Relaxed structures: I-42m Zr3GeO8(001) on Cmc21 Si2N2O(110)

1 cell of Zr3GeO8(001) on 1 of Si2N2O(110), with [100] along [001]; the film is strained by +4.2% and −3.2% in the plane and +0.3% along its normal. The learned potential PET-MAD placed the film on the substrate, for up to three pairs of terminations. DFT then relaxed up to 6 Å on each side of the interface, with the rest of the substrate held and the rest of the film rigid, and the same atoms of each slab alone.

The strained slab of I-42m Zr3GeO8(001) alone (4 Ge, 32 O and 12 Zr atoms), relaxed in r2SCAN+rVV10:
48
Lattice="4.8488 0 0 0 5.2174 0 0 0 33.6" pbc="T T F"
O 0.216 0.059 6.723
O 2.413 2.781 6.716
Ge 1.315 4.034 7.383
Zr 3.745 1.442 7.66
O 2.476 5.064 8.296
O 0.223 3.004 8.393
O 4.699 0.541 9.341
O 2.77 2.444 9.34
Zr 3.578 4.185 10.071
Zr 1.167 1.708 10.338
O 2.257 0.11 11.118
O 0.279 3.39 11.122
O 2.603 2.851 11.907
O 4.818 0.76 11.974
Ge 3.687 1.804 12.835
Zr 1.262 4.413 12.836
O 2.595 0.755 13.762
O 4.774 2.857 13.763
O 0.285 0.186 14.51
O 2.235 3.426 14.51
Zr 1.262 1.802 15.374
Zr 3.687 4.41 15.544
O 2.717 0.808 16.405
O 4.655 2.796 16.405
O 0.2 0.274 17.149
O 2.323 3.332 17.149
Zr 3.687 1.804 18.078
Ge 1.262 4.412 18.078
O 2.35 0.248 19.005
O 0.171 3.363 19.005
O 4.66 0.818 19.753
O 2.71 2.795 19.753
Zr 3.687 4.411 20.617
Zr 1.262 1.802 20.787
O 2.231 0.187 21.648
O 0.293 3.417 21.648
O 4.765 0.721 22.409
O 2.608 2.886 22.409
Ge 3.686 1.804 23.315
Zr 1.262 4.413 23.334
O 2.591 0.742 24.215
O 4.785 2.865 24.212
O 0.269 0.213 25.054
O 2.261 3.398 25.053
Zr 1.265 1.805 25.875
Zr 3.689 4.414 26.008
O 2.54 0.599 26.892
O 4.83 3.005 26.891

The interface (4 Ge, 16 N, 40 O, 16 Si and 12 Zr atoms), relaxed in r2SCAN+rVV10:
88
Lattice="4.8488 0 0 0 5.2174 0 0 0 51.84" pbc="T T F"
N 0.728 2.259 6.546
Si 2.231 2.621 6.962
O 2.815 4.103 7.072
N 3.181 1.462 7.704
Si 0.028 1.683 7.946
Si 2.426 0.007 8.225
N 0.745 0.19 8.513
O 0.22 2.77 9.18
Si 4.846 4.314 9.631
N 3.168 4.71 9.689
N 0.747 4.506 11.17
Si 2.42 4.879 11.233
O 2.679 1.174 11.764
N 3.174 3.775 12.324
Si 4.848 4.005 12.64
Si 2.423 2.328 12.878
N 0.749 2.558 13.194
O 0.255 5.16 13.754
Si 4.848 1.455 14.29
N 3.174 1.84 14.355
N 0.749 1.605 15.832
Si 2.423 1.991 15.897
O 2.679 3.503 16.432
N 3.174 0.887 16.992
Si 4.848 1.118 17.308
Si 2.423 4.658 17.546
N 0.749 4.888 17.862
O 0.255 2.272 18.423
Si 4.846 3.784 18.956
N 3.173 4.172 19.024
N 0.749 3.92 20.499
Si 2.43 4.287 20.577
O 2.722 0.545 21.179
N 3.174 3.151 21.633
Si 4.846 3.35 21.94
Si 2.442 1.725 22.276
N 0.748 1.9 22.477
O 0.267 4.463 23.114
Si 4.782 0.784 23.496
N 3.212 1.336 23.744
O 0.424 0.896 25.069
O 2.715 3.799 25.129
Zr 3.601 2.17 25.754
Zr 1.38 4.699 26.237
O 0.281 3.075 26.822
O 2.374 1.156 26.974
O 0.024 0.499 27.751
O 2.576 3.713 27.799
Zr 1.279 2.099 28.62
Ge 3.729 4.737 28.675
O 4.779 3.609 29.547
O 2.649 0.592 29.58
O 0.311 1.089 30.309
O 2.25 3.085 30.323
Zr 1.278 4.69 31.173
Zr 3.703 2.082 31.343
O 2.733 0.467 32.204
O 4.671 3.696 32.204
O 0.216 1.001 32.947
O 2.339 3.16 32.947
Ge 1.278 2.08 33.876
Zr 3.702 4.689 33.877
O 2.366 1.027 34.804
O 0.186 3.129 34.803
O 4.675 0.457 35.551
O 2.725 3.697 35.551
Zr 3.703 2.082 36.416
Zr 1.278 4.691 36.586
O 2.246 1.088 37.446
O 0.308 3.076 37.446
O 4.763 0.552 38.19
O 2.64 3.61 38.19
Zr 1.278 2.08 39.12
Ge 3.702 4.689 39.119
O 2.611 0.52 40.046
O 4.79 3.636 40.046
O 0.295 1.114 40.839
O 2.258 3.045 40.84
Zr 1.28 4.691 41.62
Zr 3.705 2.087 41.913
O 4.674 3.743 42.65
O 2.723 0.437 42.651
O 0.131 1.071 43.636
O 2.416 3.116 43.632
Zr 3.699 4.699 44.322
Ge 1.275 2.092 44.589
O 2.369 0.843 45.266
O 0.181 3.345 45.263

The strained slab of I-42m Zr3GeO8(001) alone (4 Ge, 32 O and 12 Zr atoms), relaxed in r2SCAN+rVV10:
48
Lattice="4.8488 0 0 0 5.2174 0 0 0 33.6" pbc="T T F"
O 4.825 0.653 6.714
O 2.556 3.48 6.713
Zr 3.69 2.067 7.59
Zr 1.266 4.675 7.714
O 2.258 1.048 8.538
O 0.276 3.082 8.538
O 4.78 0.527 9.382
O 2.604 3.599 9.38
Zr 1.267 2.063 10.261
Ge 3.692 4.672 10.277
O 2.606 0.527 11.182
O 4.777 3.598 11.183
O 2.242 3.054 11.95
O 0.294 1.072 11.95
Zr 1.268 4.672 12.804
Zr 3.693 2.064 12.973
O 2.723 0.449 13.834
O 4.661 3.678 13.834
O 0.206 0.983 14.578
O 2.329 3.142 14.578
Ge 1.268 2.062 15.507
Zr 3.692 4.67 15.508
O 2.356 1.009 16.434
O 0.176 3.111 16.434
O 4.665 0.439 17.182
O 2.716 3.679 17.182
Zr 3.692 2.063 18.046
Zr 1.268 4.672 18.216
O 2.236 1.069 19.077
O 0.298 3.057 19.077
O 4.753 0.533 19.821
O 2.63 3.592 19.821
Ge 3.692 4.67 20.75
Zr 1.268 2.062 20.75
O 2.601 0.502 21.677
O 4.78 3.618 21.677
O 0.285 1.096 22.47
O 2.248 3.027 22.47
Zr 1.27 4.672 23.25
Zr 3.695 2.068 23.544
O 2.713 0.419 24.281
O 4.664 3.725 24.28
O 0.121 1.053 25.267
O 2.406 3.097 25.262
Zr 3.688 4.681 25.952
Ge 1.265 2.074 26.219
O 2.359 0.825 26.897
O 0.171 3.327 26.894
